Relaxed surfaces of Ni24Ge5Mn3 (Pm-3m)

Miller indices refer to the conventional cell with roughly a = 7.1 Å. A slab's termination, or an adsorbate's site, needn't be the most stable one. Unless it was free, the lattice is the bulk crystal's, which may come from another functional.

A (111) slab (15 Ge, 9 Mn and 72 Ni atoms, net moment 66.2 μB), relaxed in r2SCAN with the first 32 atoms held:
96
Lattice="10.0179 0 0 5.009 8.6758 0 0 0 24.5095" pbc="T T F"
Ge 0 0 11.231
Ni 2.5 0 11.231
Mn 5.009 0 11.231
Ni 7.518 0 11.231
Ni 1.25 2.165 11.231
Ni 3.756 2.168 11.23
Ni 6.262 2.168 11.23
Ni 8.768 2.165 11.231
Mn 2.504 4.338 11.231
Ni 5.009 4.339 11.23
Mn 7.513 4.338 11.231
Ni 10.018 4.337 11.233
Ni 3.759 6.511 11.231
Ni 6.259 6.511 11.231
Ni 8.765 6.507 11.233
Ni 11.271 6.507 11.233
Ni 1.25 0.722 13.273
Ni 3.756 0.721 13.276
Ni 6.262 0.721 13.276
Ni 8.768 0.722 13.273
Ni 2.503 2.892 13.276
Ge 5.009 2.892 13.276
Ni 7.515 2.892 13.276
Ge 10.018 2.892 13.276
Ni 3.756 5.062 13.276
Ni 6.262 5.062 13.276
Ni 8.768 5.062 13.28
Ni 11.268 5.062 13.28
Ni 5.009 7.232 13.273
Ge 7.513 7.23 13.276
Ni 10.018 7.227 13.28
Ge 12.522 7.23 13.276
Ge 5.009 2.892 7.041
Mn 10.018 2.887 6.976
Mn 7.51 7.232 6.976
Mn 12.526 7.232 6.976
Ni 1.262 0.729 7.235
Ni 3.768 0.748 7.202
Ni 6.25 0.748 7.202
Ni 8.756 0.729 7.235
Ni 2.532 2.889 7.202
Ni 7.486 2.889 7.202
Ni 3.773 5.039 7.202
Ni 6.245 5.039 7.202
Ni 8.773 5.065 7.229
Ni 11.262 5.065 7.229
Ni 5.009 7.218 7.235
Ni 10.018 7.221 7.229
Ge 2.518 1.454 9.212
Ni 5.009 1.459 9.2
Ge 7.5 1.454 9.212
Ni 10.018 1.455 9.193
Ni 3.768 3.608 9.2
Ni 6.249 3.608 9.2
Ni 8.776 3.593 9.168
Ni 11.26 3.593 9.168
Ge 5.009 5.768 9.212
Ni 7.5 5.804 9.168
Ge 10.018 5.784 9.232
Ni 12.536 5.804 9.168
Ni 6.269 7.948 9.193
Ni 13.767 7.948 9.193
Ni 8.742 7.955 9.168
Ni 11.294 7.955 9.168
Mn 2.504 1.446 15.324
Ni 5.009 1.442 15.32
Mn 7.514 1.446 15.324
Ni 10.018 1.447 15.318
Ni 3.754 3.617 15.32
Ni 6.264 3.617 15.32
Ni 8.764 3.619 15.317
Ni 11.272 3.619 15.317
Mn 5.009 5.784 15.324
Ni 7.516 5.78 15.317
Ge 10.018 5.784 15.31
Ni 12.519 5.78 15.317
Ni 6.262 7.952 15.318
Ni 8.77 7.952 15.317
Ni 11.266 7.952 15.317
Ni 13.774 7.952 15.318
Ni 3.771 2.177 17.33
Ni 6.247 2.177 17.33
Ni 8.779 2.178 17.325
Ni 11.256 2.178 17.325
Ni 5.009 4.322 17.33
Ni 10.018 4.342 17.302
Ni 6.276 6.514 17.325
Ni 8.769 6.505 17.302
Ni 11.267 6.505 17.302
Ni 13.76 6.514 17.325
Ni 7.514 8.659 17.325
Ni 12.521 8.659 17.325
Ge 0 0 17.384
Ge 5.009 0.013 17.402
Ge 2.516 4.331 17.402
Ge 7.502 4.331 17.402

A (100) slab (10 Ge, 6 Mn and 48 Ni atoms, net moment 43.3 μB), relaxed in r2SCAN with the first 32 atoms held:
64
Lattice="7.0837 0 0 0 7.0837 0 0 0 26.6796" pbc="T T F"
Ni 1.768 0 10.688
Ni 5.316 0 10.688
Ni 0 1.768 10.688
Ni 3.542 1.77 10.686
Ni 1.77 3.542 10.686
Ni 5.314 3.542 10.686
Ni 0 5.316 10.688
Ni 3.542 5.314 10.686
Ge 0 0 12.456
Ge 3.542 0 12.456
Ni 1.768 1.768 12.456
Ni 5.316 1.768 12.456
Ge 0 3.542 12.456
Mn 3.542 3.542 12.456
Ni 1.768 5.316 12.456
Ni 5.316 5.316 12.456
Ni 1.768 0 14.224
Ni 5.316 0 14.224
Ni 0 1.768 14.224
Ni 3.542 1.77 14.226
Ni 1.77 3.542 14.226
Ni 5.314 3.542 14.226
Ni 0 5.316 14.224
Ni 3.542 5.314 14.226
Ge 0 0 15.998
Mn 3.542 0 15.998
Ni 1.77 1.77 15.998
Ni 5.314 1.77 15.998
Mn 0 3.542 15.998
Ge 3.542 3.542 15.998
Ni 1.77 5.314 15.998
Ni 5.314 5.314 15.998
Ni 1.771 0 7.205
Ni 5.313 0 7.205
Ni 0 1.771 7.205
Ni 3.542 1.785 7.221
Ni 1.785 3.542 7.221
Ni 5.299 3.542 7.221
Ni 0 5.313 7.205
Ni 3.542 5.299 7.221
Ge 0 0 8.895
Mn 3.542 0 8.893
Ni 1.767 1.767 8.913
Ni 5.317 1.767 8.913
Mn 0 3.542 8.893
Ge 3.542 3.542 8.939
Ni 1.767 5.317 8.913
Ni 5.317 5.317 8.913
Ni 1.762 0 17.737
Ni 5.322 0 17.737
Ni 0 1.762 17.737
Ni 0 5.322 17.737
Ni 3.542 1.788 17.803
Ni 1.788 3.542 17.803
Ni 5.296 3.542 17.803
Ni 3.542 5.296 17.803
Ge 0 0 19.5
Ge 3.542 0 19.467
Ni 1.702 1.702 19.498
Ni 5.382 1.702 19.498
Ge 0 3.542 19.467
Ni 1.702 5.382 19.498
Ni 5.382 5.382 19.498
Mn 3.542 3.542 19.647

A (110) slab (15 Ge, 9 Mn and 72 Ni atoms, net moment 65.7 μB), relaxed in r2SCAN with the first 40 atoms held:
96
Lattice="7.0837 0 0 0 10.0179 0 0 0 29.3069" pbc="T T F"
Mn 0 0 12.149
Ge 3.542 0 12.149
Ni 0 2.509 12.149
Ni 3.542 2.506 12.149
Ge 0 5.009 12.149
Ge 3.542 5.009 12.149
Ni 0 7.509 12.149
Ni 3.542 7.512 12.149
Ni 1.77 1.253 13.402
Ni 5.314 1.253 13.402
Ni 1.768 3.759 13.399
Ni 5.316 3.759 13.399
Ni 1.768 6.259 13.399
Ni 5.316 6.259 13.399
Ni 1.77 8.765 13.402
Ni 5.314 8.765 13.402
Ni 0 5.009 14.649
Ni 0 0 14.658
Ni 3.542 0 14.655
Ge 0 2.504 14.653
Mn 3.542 2.504 14.653
Ni 3.542 5.009 14.652
Ge 0 7.513 14.653
Mn 3.542 7.513 14.653
Ni 1.768 1.25 15.908
Ni 5.316 1.25 15.908
Ni 1.77 3.756 15.905
Ni 5.314 3.756 15.905
Ni 1.77 6.262 15.905
Ni 5.314 6.262 15.905
Ni 1.768 8.768 15.908
Ni 5.316 8.768 15.908
Ge 0 0 17.158
Ge 3.542 0 17.158
Ni 0 2.5 17.158
Ni 3.542 2.503 17.158
Mn 0 5.009 17.158
Ge 3.542 5.009 17.158
Ni 0 7.518 17.158
Ni 3.542 7.515 17.158
Ni 3.542 2.509 7.244
Ni 3.542 7.509 7.244
Ge 3.542 0 7.284
Ge 3.542 5.009 7.297
Ni 1.782 1.236 8.425
Ni 5.302 1.236 8.425
Ni 1.774 3.771 8.433
Ni 5.309 3.771 8.433
Ni 1.774 6.247 8.433
Ni 5.309 6.247 8.433
Ni 1.782 8.782 8.425
Ni 5.302 8.782 8.425
Ge 0 2.488 9.515
Ge 0 7.53 9.515
Ni 0 0 9.591
Ni 0 5.009 9.6
Ni 3.542 0 9.713
Mn 3.542 2.509 9.664
Ni 3.542 5.009 9.72
Mn 3.542 7.509 9.664
Ni 1.746 1.258 10.897
Ni 5.338 1.258 10.897
Ni 1.74 3.757 10.899
Ni 5.344 3.757 10.899
Ni 1.74 6.261 10.899
Ni 5.344 6.261 10.899
Ni 1.746 8.759 10.897
Ni 5.338 8.759 10.897
Ni 1.788 1.246 18.4
Ni 5.296 1.246 18.4
Ni 1.796 3.749 18.406
Ni 5.288 3.749 18.406
Ni 1.796 6.269 18.406
Ni 5.288 6.269 18.406
Ni 1.788 8.772 18.4
Ni 5.296 8.772 18.4
Ge 0 2.522 19.593
Ni 0 5.009 19.617
Ge 0 7.495 19.593
Ni 0 0 19.666
Ni 3.542 0 19.728
Mn 3.542 2.49 19.749
Ni 3.542 5.009 19.699
Mn 3.542 7.528 19.749
Ni 1.708 1.248 20.875
Ni 5.376 1.248 20.875
Ni 1.758 3.782 20.866
Ni 5.326 3.782 20.866
Ni 1.758 6.236 20.866
Ni 5.326 6.236 20.866
Ni 1.708 8.77 20.875
Ni 5.376 8.77 20.875
Ni 0 2.58 21.999
Ni 0 7.438 21.999
Ge 0 5.009 22.095
Mn 0 0 22.247
